Relaxed structures from a DFT study of a neutral Mg atom on Ga's site in H-covered GaN(0001)

They can include metastable forms and reference structures, such as a clean host or a free molecule. Learned potentials proposed many of the starting structures, and made any amorphous part.

A slab (B3F9Ga59H18MgN60, net moment 1 μB), relaxed in r2SCAN+rVV10 with the first 45 atoms held:
150
Lattice="11.0051 0 0 -5.5026 9.5307 0 0 0 27.5" pbc="T T F"
F 0.544 0.077 6
F 2.546 1.078 6
F 7.915 2.021 6
F 6.047 3.254 6
F 8.049 4.255 6
F 2.412 5.198 6
F 0.545 6.431 6
F 2.546 7.432 6
F -3.091 8.375 6
B 1.834 0 6.457
B 7.337 3.177 6.457
B 1.834 6.354 6.457
H 7.337 0 6.987
H -0.917 1.588 6.987
H 4.586 1.588 6.987
H 1.834 3.177 6.987
H -0.917 4.765 6.987
H 4.585 4.765 6.987
H -3.668 6.354 6.987
H -0.917 7.942 6.987
H 4.585 7.942 6.987
N 1.834 0 7.997
N 7.337 0 7.997
N -0.917 1.588 7.997
N 4.586 1.588 7.997
N 1.834 3.177 7.997
N 7.337 3.177 7.997
N -0.917 4.765 7.997
N 4.585 4.765 7.997
N -3.668 6.354 7.997
N 1.834 6.354 7.997
N -0.917 7.942 7.997
N 4.585 7.942 7.997
Ga 3.668 0 8.635
Ga 9.171 0 8.635
Ga 0.917 1.588 8.635
Ga 6.42 1.588 8.635
Ga -1.834 3.177 8.635
Ga 3.668 3.177 8.635
Ga 0.917 4.765 8.635
Ga 6.42 4.765 8.635
Ga -1.834 6.354 8.635
Ga 3.668 6.354 8.635
Ga -4.585 7.942 8.635
Ga 0.917 7.942 8.635
N 3.676 0.002 10.577
N 9.172 0 10.569
N 0.914 1.594 10.579
N 6.415 1.584 10.579
N -1.828 3.177 10.576
N 3.669 3.177 10.571
N 0.914 4.759 10.579
N 6.415 4.77 10.579
N -1.833 6.354 10.569
N 3.676 6.353 10.578
N 0.913 7.947 10.577
N 6.416 7.937 10.577
Ga 1.836 0 11.213
Ga 7.335 0.001 11.224
Ga -0.917 1.591 11.229
Ga 4.585 1.588 11.234
Ga 1.835 3.177 11.23
Ga 7.338 3.177 11.215
Ga -0.917 4.762 11.229
Ga 4.585 4.766 11.234
Ga 1.836 6.354 11.213
Ga 7.335 6.353 11.225
Ga -0.917 7.945 11.229
Ga 4.586 7.94 11.229
N 7.338 0.001 13.161
N 4.582 1.59 13.178
N 10.085 1.59 13.169
N 1.839 3.177 13.17
N 7.34 3.177 13.165
N -0.919 4.763 13.17
N 4.583 4.764 13.177
N -3.668 6.353 13.161
N 1.837 6.355 13.162
N -0.919 7.943 13.169
N 4.584 7.942 13.17
N -3.665 9.53 13.161
Ga 3.666 -0.001 13.825
Ga 9.167 0.001 13.811
Ga 0.918 1.587 13.806
Ga 6.422 1.587 13.811
Ga 3.667 3.177 13.834
Ga 9.17 3.176 13.826
Ga 0.919 4.766 13.807
Ga 6.423 4.767 13.811
Ga -1.838 6.353 13.81
Ga 3.668 6.355 13.823
Ga -4.583 7.94 13.807
Ga 0.919 7.945 13.805
N 9.164 0.002 15.746
N 0.914 1.585 15.742
N 6.426 1.583 15.749
N 0.917 4.767 15.745
N 6.427 4.771 15.749
N -1.84 6.352 15.745
N -4.582 7.935 15.745
N 0.92 7.95 15.742
N -1.832 3.176 15.786
N 3.665 3.178 15.781
N 3.669 6.36 15.779
N -1.835 9.525 15.781
Ga 4.608 1.597 16.411
Ga 10.101 1.56 16.398
Ga 1.812 3.174 16.44
Ga 7.309 3.177 16.395
Ga -0.905 4.792 16.395
Ga 4.609 4.759 16.409
Ga -3.665 6.355 16.441
Ga 1.807 6.359 16.385
Ga -0.901 7.911 16.39
Ga 4.602 7.974 16.392
Ga -3.697 9.528 16.391
Ga 1.836 9.529 16.441
N 1.747 3.161 18.344
N 1.816 6.37 18.346
N -0.899 7.896 18.346
N 4.606 7.989 18.349
N -3.691 9.523 18.348
N 4.637 1.535 18.364
N 10.084 1.558 18.36
N 7.313 3.176 18.354
N -0.924 4.793 18.362
N 4.641 4.82 18.363
N -3.653 6.365 18.354
N 1.846 9.52 18.354
Ga -1.833 3.174 18.63
Ga 3.677 6.384 18.625
Ga -1.83 9.501 18.617
Mg 3.65 3.181 18.946
Ga 0.912 1.597 19.096
Ga 6.444 1.552 19.097
Ga 0.928 4.744 19.092
Ga 6.448 4.803 19.097
Ga -1.856 6.357 19.117
Ga -4.573 7.922 19.103
Ga 0.925 7.964 19.104
Ga 3.643 9.528 19.115
H 0.948 1.55 20.653
H 6.415 1.624 20.653
H 6.424 4.733 20.652
H -1.835 6.37 20.667
H 6.414 7.94 20.653
H 0.903 7.952 20.655
H 3.668 9.524 20.664
H 4.065 3.014 21.169
H 3.331 3.183 21.171

A slab (B3F9Ga59H18MgN60), relaxed in r2SCAN+rVV10 with the first 45 atoms held:
150
Lattice="11.0051 0 0 -5.5026 9.5307 0 0 0 27.5" pbc="T T F"
F 0.544 0.077 6
F 2.546 1.078 6
F 7.915 2.021 6
F 6.047 3.254 6
F 8.049 4.255 6
F 2.412 5.198 6
F 0.545 6.431 6
F 2.546 7.432 6
F -3.091 8.375 6
B 1.834 0 6.457
B 7.337 3.177 6.457
B 1.834 6.354 6.457
H 7.337 0 6.987
H -0.917 1.588 6.987
H 4.586 1.588 6.987
H 1.834 3.177 6.987
H -0.917 4.765 6.987
H 4.585 4.765 6.987
H -3.668 6.354 6.987
H -0.917 7.942 6.987
H 4.585 7.942 6.987
N 1.834 0 7.997
N 7.337 0 7.997
N -0.917 1.588 7.997
N 4.586 1.588 7.997
N 1.834 3.177 7.997
N 7.337 3.177 7.997
N -0.917 4.765 7.997
N 4.585 4.765 7.997
N -3.668 6.354 7.997
N 1.834 6.354 7.997
N -0.917 7.942 7.997
N 4.585 7.942 7.997
Ga 3.668 0 8.635
Ga 9.171 0 8.635
Ga 0.917 1.588 8.635
Ga 6.42 1.588 8.635
Ga -1.834 3.177 8.635
Ga 3.668 3.177 8.635
Ga 0.917 4.765 8.635
Ga 6.42 4.765 8.635
Ga -1.834 6.354 8.635
Ga 3.668 6.354 8.635
Ga -4.585 7.942 8.635
Ga 0.917 7.942 8.635
N 3.675 0 10.576
N 9.172 0 10.57
N 0.914 1.593 10.578
N 6.416 1.583 10.578
N -1.828 3.177 10.577
N 3.669 3.176 10.57
N 0.914 4.76 10.578
N 6.416 4.77 10.579
N -1.833 6.355 10.57
N 3.675 6.354 10.577
N 0.913 7.947 10.578
N 6.417 7.938 10.578
Ga 1.837 0 11.216
Ga 7.335 0 11.227
Ga -0.916 1.591 11.231
Ga 4.585 1.585 11.232
Ga 1.833 3.176 11.227
Ga 7.338 3.176 11.214
Ga -0.917 4.764 11.231
Ga 4.585 4.767 11.23
Ga -3.669 6.355 11.227
Ga 1.835 6.355 11.214
Ga -0.918 7.946 11.232
Ga 4.587 7.94 11.231
N 1.839 0 13.163
N 7.337 0 13.164
N -0.918 1.589 13.172
N 4.582 1.584 13.172
N 1.836 3.175 13.164
N 7.338 3.175 13.163
N -0.92 4.765 13.172
N 4.583 4.765 13.172
N -3.666 6.355 13.164
N 1.836 6.354 13.163
N -0.921 7.945 13.171
N 4.585 7.941 13.172
Ga 9.167 -0.001 13.812
Ga 0.922 1.586 13.814
Ga 6.417 1.586 13.813
Ga 3.666 3.172 13.818
Ga 9.169 3.177 13.823
Ga 0.92 4.763 13.807
Ga 6.423 4.767 13.806
Ga -1.835 6.358 13.819
Ga 3.667 6.353 13.823
Ga -4.58 7.945 13.814
Ga 0.915 7.944 13.814
Ga -1.836 9.53 13.844
N 9.168 0.001 15.749
N 0.923 1.591 15.748
N 6.419 1.585 15.748
N 0.92 4.763 15.746
N 6.424 4.772 15.744
N -4.578 7.944 15.749
N 0.917 7.949 15.748
N 3.669 0.001 15.791
N -1.835 3.179 15.781
N 3.666 3.174 15.751
N -1.837 6.361 15.752
N 3.67 6.354 15.781
Ga 7.335 0.001 16.435
Ga -0.897 1.565 16.393
Ga 4.594 1.602 16.448
Ga 1.836 3.176 16.435
Ga 7.305 3.177 16.393
Ga 4.602 4.738 16.392
Ga -0.903 4.797 16.395
Ga -3.665 6.361 16.437
Ga 1.804 6.359 16.393
Ga 4.606 7.97 16.395
Ga 1.82 0.004 16.453
Ga -0.906 7.932 16.453
N 10.076 1.569 18.349
N 1.833 3.174 18.345
N 7.317 3.193 18.35
N 4.61 4.757 18.349
N 1.823 6.333 18.349
N -3.667 6.357 18.346
N 1.832 9.528 18.345
N 1.738 0.002 18.359
N 4.636 1.675 18.356
N -0.901 4.771 18.351
N -0.867 7.86 18.359
N 4.583 7.958 18.351
Ga 9.165 3.172 18.633
Ga 3.667 6.346 18.633
Mg -1.839 9.523 18.904
Ga 0.91 1.581 19.104
Ga 6.418 1.57 19.104
Ga 3.653 3.167 19.104
Ga 0.926 4.726 19.113
Ga 6.433 4.788 19.117
Ga -1.844 6.349 19.106
Ga 0.915 7.933 19.104
Ga 6.42 7.931 19.106
Ga 3.63 9.519 19.113
H 0.887 1.63 20.654
H 6.463 1.582 20.655
H 3.641 3.211 20.654
H 0.909 4.77 20.658
H 6.416 4.759 20.662
H -1.861 6.317 20.656
H 0.968 7.937 20.655
H 6.402 7.901 20.657
H 3.677 9.526 20.658

A slab (B3F9Ga59H18MgN60), relaxed in r2SCAN+rVV10 with the first 45 atoms held:
150
Lattice="11.0051 0 0 -5.5026 9.5307 0 0 0 27.5" pbc="T T F"
F 0.544 0.077 6
F 2.546 1.078 6
F 7.915 2.021 6
F 6.047 3.254 6
F 8.049 4.255 6
F 2.412 5.198 6
F 0.545 6.431 6
F 2.546 7.432 6
F -3.091 8.375 6
B 1.834 0 6.457
B 7.337 3.177 6.457
B 1.834 6.354 6.457
H 7.337 0 6.987
H -0.917 1.588 6.987
H 4.586 1.588 6.987
H 1.834 3.177 6.987
H -0.917 4.765 6.987
H 4.585 4.765 6.987
H -3.668 6.354 6.987
H -0.917 7.942 6.987
H 4.585 7.942 6.987
N 1.834 0 7.997
N 7.337 0 7.997
N -0.917 1.588 7.997
N 4.586 1.588 7.997
N 1.834 3.177 7.997
N 7.337 3.177 7.997
N -0.917 4.765 7.997
N 4.585 4.765 7.997
N -3.668 6.354 7.997
N 1.834 6.354 7.997
N -0.917 7.942 7.997
N 4.585 7.942 7.997
Ga 3.668 0 8.635
Ga 9.171 0 8.635
Ga 0.917 1.588 8.635
Ga 6.42 1.588 8.635
Ga -1.834 3.177 8.635
Ga 3.668 3.177 8.635
Ga 0.917 4.765 8.635
Ga 6.42 4.765 8.635
Ga -1.834 6.354 8.635
Ga 3.668 6.354 8.635
Ga -4.585 7.942 8.635
Ga 0.917 7.942 8.635
N 3.676 0.002 10.578
N 9.173 0.001 10.57
N 0.912 1.593 10.577
N 6.415 1.584 10.578
N -1.826 3.177 10.577
N 3.67 3.176 10.57
N 0.913 4.762 10.578
N 6.416 4.771 10.577
N -1.833 6.354 10.57
N 3.674 6.355 10.577
N 0.913 7.946 10.577
N 6.416 7.938 10.578
Ga 1.837 0.001 11.216
Ga 7.335 0 11.226
Ga -0.917 1.591 11.232
Ga 4.586 1.587 11.243
Ga 1.832 3.177 11.226
Ga 7.338 3.177 11.213
Ga -0.917 4.763 11.231
Ga 4.585 4.768 11.23
Ga -3.67 6.354 11.226
Ga 1.835 6.354 11.216
Ga -0.917 7.946 11.232
Ga 4.586 7.94 11.231
N 1.834 0 13.161
N 4.583 1.587 13.183
N 10.084 1.588 13.176
N 1.829 3.176 13.159
N 7.342 3.18 13.158
N -0.92 4.763 13.173
N 4.585 4.77 13.167
N -3.667 6.354 13.165
N 1.837 6.352 13.167
N -0.918 7.94 13.17
N 4.583 7.94 13.173
N 1.838 9.524 13.159
Ga 0.921 1.589 13.812
Ga 6.43 1.585 13.828
Ga 3.659 3.182 13.833
Ga 9.167 3.176 13.829
Ga 0.919 4.761 13.814
Ga 6.42 4.764 13.808
Ga -1.836 6.354 13.816
Ga 3.667 6.351 13.829
Ga -4.584 7.942 13.811
Ga 0.918 7.944 13.812
Ga 3.663 9.528 13.819
Ga -1.839 9.526 13.851
N 6.505 1.584 15.73
N 3.622 3.247 15.734
N 6.423 4.77 15.748
N 6.413 7.929 15.75
N 0.924 1.594 15.753
N -1.82 3.184 15.788
N 0.907 4.774 15.753
N -1.843 6.341 15.753
N 3.667 6.37 15.788
N 0.919 7.95 15.753
N -1.87 9.469 15.777
N 3.681 9.526 15.756
Ga 7.344 0.019 16.44
Ga -0.896 1.567 16.397
Mg 4.609 1.629 16.436
Ga 1.846 3.193 16.441
Ga 7.313 3.17 16.393
Ga 4.591 4.741 16.393
Ga -0.901 4.794 16.404
Ga -3.668 6.354 16.438
Ga 1.805 6.361 16.397
Ga -0.914 7.924 16.397
Ga 4.603 7.97 16.404
Ga -3.686 9.524 16.397
N -3.669 6.353 18.349
N 10.099 1.565 18.358
N 1.832 3.177 18.358
N 7.311 3.179 18.354
N 4.6 4.744 18.354
N -0.908 4.783 18.361
N 1.808 6.351 18.358
N -0.909 7.916 18.357
N 4.597 7.959 18.361
N -3.696 9.524 18.357
N 1.835 9.529 18.358
N 4.595 1.605 18.521
Ga 9.164 3.17 18.636
Ga 3.666 6.345 18.636
Ga 3.672 0.007 18.667
Ga 0.929 1.599 19.116
Ga 0.923 4.735 19.122
Ga 6.427 4.778 19.114
Ga -1.862 6.349 19.118
Ga 6.429 7.916 19.119
Ga 0.92 7.958 19.116
Ga 3.639 9.521 19.122
Ga 6.434 1.56 19.168
Ga 3.636 3.175 19.168
H 0.917 1.581 20.663
H 6.617 1.614 20.706
H 3.592 3.36 20.705
H 0.894 4.779 20.667
H 6.42 4.766 20.66
H -1.844 6.348 20.664
H 0.911 7.938 20.663
H 6.42 7.931 20.665
H 3.691 9.517 20.666

A slab (B3F9Ga59H18MgN60, net moment 1 μB), relaxed in r2SCAN+rVV10 with the first 45 atoms held:
150
Lattice="11.0051 0 0 -5.5026 9.5307 0 0 0 27.5" pbc="T T F"
F 0.544 0.077 6
F 2.546 1.078 6
F 7.915 2.021 6
F 6.047 3.254 6
F 8.049 4.255 6
F 2.412 5.198 6
F 0.545 6.431 6
F 2.546 7.432 6
F -3.091 8.375 6
B 1.834 0 6.457
B 7.337 3.177 6.457
B 1.834 6.354 6.457
H 7.337 0 6.987
H -0.917 1.588 6.987
H 4.586 1.588 6.987
H 1.834 3.177 6.987
H -0.917 4.765 6.987
H 4.585 4.765 6.987
H -3.668 6.354 6.987
H -0.917 7.942 6.987
H 4.585 7.942 6.987
N 1.834 0 7.997
N 7.337 0 7.997
N -0.917 1.588 7.997
N 4.586 1.588 7.997
N 1.834 3.177 7.997
N 7.337 3.177 7.997
N -0.917 4.765 7.997
N 4.585 4.765 7.997
N -3.668 6.354 7.997
N 1.834 6.354 7.997
N -0.917 7.942 7.997
N 4.585 7.942 7.997
Ga 3.668 0 8.635
Ga 9.171 0 8.635
Ga 0.917 1.588 8.635
Ga 6.42 1.588 8.635
Ga -1.834 3.177 8.635
Ga 3.668 3.177 8.635
Ga 0.917 4.765 8.635
Ga 6.42 4.765 8.635
Ga -1.834 6.354 8.635
Ga 3.668 6.354 8.635
Ga -4.585 7.942 8.635
Ga 0.917 7.942 8.635
N 3.675 0 10.576
N 9.172 0 10.57
N 0.914 1.595 10.58
N 6.416 1.584 10.578
N -1.828 3.177 10.576
N 3.668 3.177 10.572
N 0.914 4.759 10.58
N 6.416 4.77 10.578
N -1.833 6.354 10.57
N 3.675 6.354 10.576
N 0.913 7.947 10.578
N 6.416 7.938 10.578
Ga 1.836 0 11.214
Ga 7.335 0 11.223
Ga -0.917 1.591 11.23
Ga 4.585 1.586 11.23
Ga 1.833 3.177 11.239
Ga 7.338 3.177 11.214
Ga -0.917 4.763 11.23
Ga 4.585 4.768 11.23
Ga 1.836 6.353 11.214
Ga 7.335 6.354 11.223
Ga -0.917 7.945 11.23
Ga 4.585 7.939 11.23
N 7.338 0 13.159
N 4.586 1.584 13.17
N 10.082 1.59 13.17
N 1.836 3.177 13.182
N 7.339 3.177 13.164
N -0.923 4.764 13.17
N 4.586 4.77 13.17
N -3.667 6.354 13.159
N 1.839 6.358 13.161
N -0.919 7.943 13.173
N 4.584 7.941 13.173
N -3.664 9.527 13.161
Ga 3.666 0.001 13.824
Ga 9.166 0 13.81
Ga 0.914 1.581 13.823
Ga 6.424 1.586 13.806
Ga -1.835 3.177 13.824
Ga 3.675 3.177 13.828
Ga 0.915 4.773 13.823
Ga 6.424 4.768 13.806
Ga -1.839 6.354 13.81
Ga 3.666 6.353 13.824
Ga -4.582 7.939 13.805
Ga 0.92 7.946 13.806
N 0.881 1.524 15.743
N 6.441 1.578 15.746
N 3.742 3.177 15.747
N 0.881 4.83 15.743
N 6.441 4.776 15.746
N -1.854 6.366 15.748
N 6.42 7.919 15.745
N 0.917 7.966 15.746
N 3.648 9.518 15.748
N 3.668 0 15.791
N -1.834 3.177 15.791
N 3.668 6.354 15.791
Ga 7.337 0 16.435
Ga 10.098 1.548 16.376
Ga 4.616 1.617 16.376
Mg 1.834 3.177 16.396
Ga 7.307 3.177 16.383
Ga 4.616 4.737 16.376
Ga -0.907 4.806 16.376
Ga -3.669 6.354 16.435
Ga 1.794 6.366 16.376
Ga -0.902 7.917 16.383
Ga 4.601 7.968 16.383
Ga -3.708 9.519 16.376
N 7.311 3.177 18.349
N -0.904 7.92 18.349
N 4.599 7.965 18.349
N 7.337 0 18.352
N 4.608 1.604 18.353
N 10.091 1.561 18.353
N 4.609 4.75 18.353
N -0.914 4.793 18.353
N -3.668 6.354 18.352
N 1.81 6.365 18.353
N -3.693 9.519 18.353
N 1.835 3.177 18.553
Ga 9.168 3.177 18.61
Ga 3.67 6.357 18.61
Ga -1.832 9.528 18.61
Ga 0.897 1.553 19.096
Ga 6.445 1.566 19.109
Ga 3.71 3.177 19.097
Ga 0.897 4.801 19.097
Ga 6.446 4.788 19.109
Ga -1.866 6.364 19.108
Ga 6.427 7.909 19.109
Ga 0.925 7.976 19.109
Ga 3.636 9.52 19.108
H 0.889 1.54 20.653
H 6.423 1.6 20.657
H 3.729 3.177 20.654
H 0.888 4.816 20.654
H 6.423 4.754 20.657
H -1.825 6.362 20.656
H 0.906 7.939 20.657
H 6.409 7.946 20.657
H 3.678 9.523 20.656

A slab (B3F9Ga59H18MgN60), relaxed in r2SCAN+rVV10 with the first 45 atoms held:
150
Lattice="11.0051 0 0 -5.5026 9.5307 0 0 0 27.5" pbc="T T F"
F 0.544 0.077 6
F 2.546 1.078 6
F 7.915 2.021 6
F 6.047 3.254 6
F 8.049 4.255 6
F 2.412 5.198 6
F 0.545 6.431 6
F 2.546 7.432 6
F -3.091 8.375 6
B 1.834 0 6.457
B 7.337 3.177 6.457
B 1.834 6.354 6.457
H 7.337 0 6.987
H -0.917 1.588 6.987
H 4.586 1.588 6.987
H 1.834 3.177 6.987
H -0.917 4.765 6.987
H 4.585 4.765 6.987
H -3.668 6.354 6.987
H -0.917 7.942 6.987
H 4.585 7.942 6.987
N 1.834 0 7.997
N 7.337 0 7.997
N -0.917 1.588 7.997
N 4.586 1.588 7.997
N 1.834 3.177 7.997
N 7.337 3.177 7.997
N -0.917 4.765 7.997
N 4.585 4.765 7.997
N -3.668 6.354 7.997
N 1.834 6.354 7.997
N -0.917 7.942 7.997
N 4.585 7.942 7.997
Ga 3.668 0 8.635
Ga 9.171 0 8.635
Ga 0.917 1.588 8.635
Ga 6.42 1.588 8.635
Ga -1.834 3.177 8.635
Ga 3.668 3.177 8.635
Ga 0.917 4.765 8.635
Ga 6.42 4.765 8.635
Ga -1.834 6.354 8.635
Ga 3.668 6.354 8.635
Ga -4.585 7.942 8.635
Ga 0.917 7.942 8.635
N 9.173 0.001 10.571
N 0.91 1.588 10.572
N 6.424 1.584 10.573
N -1.825 3.178 10.58
N 3.67 3.178 10.575
N 0.91 4.768 10.572
N 6.423 4.772 10.573
N -1.833 6.355 10.571
N 3.673 6.362 10.572
N 0.913 7.95 10.581
N 6.416 7.937 10.581
N -1.83 9.526 10.572
Ga 1.838 0.003 11.217
Ga 7.337 0.003 11.23
Ga -0.915 1.592 11.235
Ga 4.592 1.579 11.244
Ga 1.823 3.179 11.238
Ga 7.338 3.178 11.217
Ga -0.915 4.766 11.235
Ga 4.591 4.778 11.242
Ga -3.669 6.354 11.23
Ga 1.837 6.354 11.217
Ga -0.918 7.947 11.235
Ga 4.585 7.941 11.235
N 4.627 1.512 13.149
N 1.749 3.177 13.139
N 4.627 4.842 13.149
N 1.838 0.001 13.17
N 10.072 1.583 13.179
N 7.338 3.175 13.17
N -0.937 4.77 13.179
N -3.656 6.364 13.169
N 1.837 6.351 13.17
N -0.918 7.927 13.178
N 4.587 7.956 13.178
N 1.85 9.518 13.169
Ga 3.679 0.001 13.823
Ga 0.915 1.6 13.807
Ga 6.412 1.572 13.806
Mg 3.662 3.172 13.806
Ga 9.164 3.174 13.826
Ga 0.912 4.748 13.806
Ga 6.413 4.773 13.807
Ga 3.677 6.349 13.824
Ga -1.839 6.351 13.821
Ga -4.582 7.942 13.81
Ga 0.92 7.938 13.809
Ga 3.665 9.528 13.821
N 3.672 0 15.794
N 9.168 0.003 15.762
N 0.92 1.595 15.756
N 6.425 1.583 15.756
N -1.833 3.179 15.792
N 3.665 3.18 15.836
N 0.919 4.763 15.757
N 6.426 4.774 15.756
N -1.838 6.355 15.762
N 3.671 6.359 15.795
N -4.58 7.941 15.754
N 0.922 7.948 15.753
Ga 1.811 0.008 16.398
Ga 7.337 0.005 16.446
Ga -0.897 1.569 16.402
Ga 4.598 1.631 16.41
Ga 7.306 3.18 16.397
Ga 4.598 4.733 16.411
Ga -0.897 4.793 16.403
Ga -3.668 6.357 16.447
Ga 1.81 6.355 16.398
Ga -0.899 7.923 16.401
Ga 4.603 7.97 16.402
Ga 1.852 3.183 16.457
N 1.811 0.003 18.361
N 7.339 0 18.358
N -0.905 1.569 18.363
N 4.605 1.602 18.385
N 1.823 3.18 18.377
N 7.311 3.178 18.358
N -0.907 4.788 18.364
N 4.606 4.755 18.384
N -3.667 6.358 18.358
N 1.811 6.355 18.361
N -0.902 7.92 18.36
N 4.6 7.968 18.361
Ga 9.168 3.176 18.635
Ga 3.669 6.356 18.642
Ga -1.833 9.528 18.641
Ga 0.925 1.606 19.129
Ga 6.435 1.564 19.129
Ga 3.642 3.174 19.123
Ga 0.924 4.744 19.129
Ga 6.436 4.786 19.13
Ga -1.86 6.352 19.12
Ga 6.431 7.921 19.12
Ga 0.929 7.961 19.12
Ga 3.643 9.528 19.12
H 0.903 1.565 20.675
H 6.457 1.597 20.675
H 3.671 3.179 20.672
H 0.902 4.795 20.675
H 6.457 4.759 20.676
H -1.831 6.361 20.666
H -4.587 7.946 20.666
H 0.915 7.943 20.666
H 3.672 9.528 20.666

A slab (B3F9Ga59H18MgN60), relaxed in r2SCAN+rVV10 with the first 45 atoms held:
150
Lattice="11.0051 0 0 -5.5026 9.5307 0 0 0 27.5" pbc="T T F"
F 0.544 0.077 6
F 2.546 1.078 6
F 7.915 2.021 6
F 6.047 3.254 6
F 8.049 4.255 6
F 2.412 5.198 6
F 0.545 6.431 6
F 2.546 7.432 6
F -3.091 8.375 6
B 1.834 0 6.457
B 7.337 3.177 6.457
B 1.834 6.354 6.457
H 7.337 0 6.987
H -0.917 1.588 6.987
H 4.586 1.588 6.987
H 1.834 3.177 6.987
H -0.917 4.765 6.987
H 4.585 4.765 6.987
H -3.668 6.354 6.987
H -0.917 7.942 6.987
H 4.585 7.942 6.987
N 1.834 0 7.997
N 7.337 0 7.997
N -0.917 1.588 7.997
N 4.586 1.588 7.997
N 1.834 3.177 7.997
N 7.337 3.177 7.997
N -0.917 4.765 7.997
N 4.585 4.765 7.997
N -3.668 6.354 7.997
N 1.834 6.354 7.997
N -0.917 7.942 7.997
N 4.585 7.942 7.997
Ga 3.668 0 8.635
Ga 9.171 0 8.635
Ga 0.917 1.588 8.635
Ga 6.42 1.588 8.635
Ga -1.834 3.177 8.635
Ga 3.668 3.177 8.635
Ga 0.917 4.765 8.635
Ga 6.42 4.765 8.635
Ga -1.834 6.354 8.635
Ga 3.668 6.354 8.635
Ga -4.585 7.942 8.635
Ga 0.917 7.942 8.635
N 3.676 0.002 10.582
N 9.175 0.001 10.572
N 0.91 1.6 10.573
N 6.422 1.585 10.573
N -1.827 3.179 10.577
N 3.667 3.183 10.566
N 0.913 4.763 10.58
N 6.416 4.77 10.58
N -1.835 6.35 10.566
N 3.676 6.355 10.577
N 0.92 7.948 10.573
N 6.414 7.934 10.573
Ga 1.829 0.003 11.231
Ga 7.335 0.001 11.227
Ga -0.916 1.594 11.233
Ga 4.59 1.594 11.245
Ga 1.834 3.177 11.226
Ga 7.34 3.177 11.217
Ga -0.917 4.766 11.234
Ga 4.585 4.769 11.234
Ga -3.668 6.357 11.227
Ga 1.838 6.357 11.217
Ga -0.912 7.939 11.247
Ga 4.588 7.941 11.234
N 1.756 0 13.144
N 10.068 1.595 13.177
N 4.624 1.658 13.153
N 1.835 3.175 13.167
N 7.351 3.187 13.168
N -0.917 4.747 13.177
N 4.587 4.782 13.177
N 1.851 6.34 13.168
N -3.666 6.354 13.168
N -0.879 7.873 13.154
N 4.569 7.934 13.177
N 1.834 9.529 13.167
Ga 0.911 1.574 13.801
Ga 6.414 1.594 13.804
Ga 3.675 3.173 13.808
Ga 9.167 3.174 13.833
Ga 0.92 4.757 13.808
Ga 6.423 4.768 13.809
Ga -1.826 6.353 13.808
Ga 3.666 6.35 13.833
Ga 0.911 7.928 13.802
Ga -4.589 7.95 13.803
Ga 3.66 9.527 13.812
Mg -1.837 9.526 13.851
N 9.167 0.001 15.755
N 0.916 1.597 15.751
N 6.429 1.589 15.752
N -1.833 3.179 15.796
N 3.665 3.184 15.755
N 0.921 4.762 15.752
N 6.425 4.772 15.752
N -1.837 6.35 15.755
N 3.67 6.355 15.796
N 0.926 7.945 15.751
N 6.419 7.938 15.751
N 3.67 0.003 15.934
Ga 1.801 0.005 16.411
Ga 7.336 0.003 16.443
Ga -0.9 1.566 16.4
Ga 4.607 1.623 16.413
Ga 1.838 3.177 16.443
Ga 7.309 3.181 16.401
Ga 4.603 4.743 16.401
Ga -0.899 4.795 16.402
Ga -3.664 6.361 16.444
Ga 1.807 6.357 16.401
Ga -0.895 7.916 16.41
Ga 4.603 7.972 16.402
N 1.79 0.002 18.378
N 7.334 0.001 18.356
N 4.609 1.628 18.38
N 10.099 1.568 18.358
N 1.837 3.175 18.356
N 7.314 3.181 18.359
N 4.602 4.747 18.359
N -0.902 4.785 18.36
N -3.666 6.359 18.356
N 1.811 6.352 18.359
N -0.893 7.905 18.378
N 4.596 7.964 18.36
Ga -1.834 3.176 18.633
Ga 3.668 6.352 18.633
Ga -1.835 9.529 18.556
Ga 0.925 1.607 19.129
Ga 6.432 1.567 19.129
Ga 3.645 3.176 19.128
Ga 0.929 4.739 19.118
Ga 6.433 4.788 19.118
Ga -1.858 6.349 19.128
Ga 6.428 7.919 19.128
Ga 0.93 7.959 19.129
Ga 3.64 9.528 19.117
H 9.177 0.001 20.662
H 0.894 1.619 20.675
H 6.459 1.595 20.674
H 3.656 3.213 20.674
H 0.916 4.77 20.663
H 6.419 4.764 20.664
H -1.847 6.321 20.673
H 0.955 7.938 20.675
H 6.398 7.915 20.674
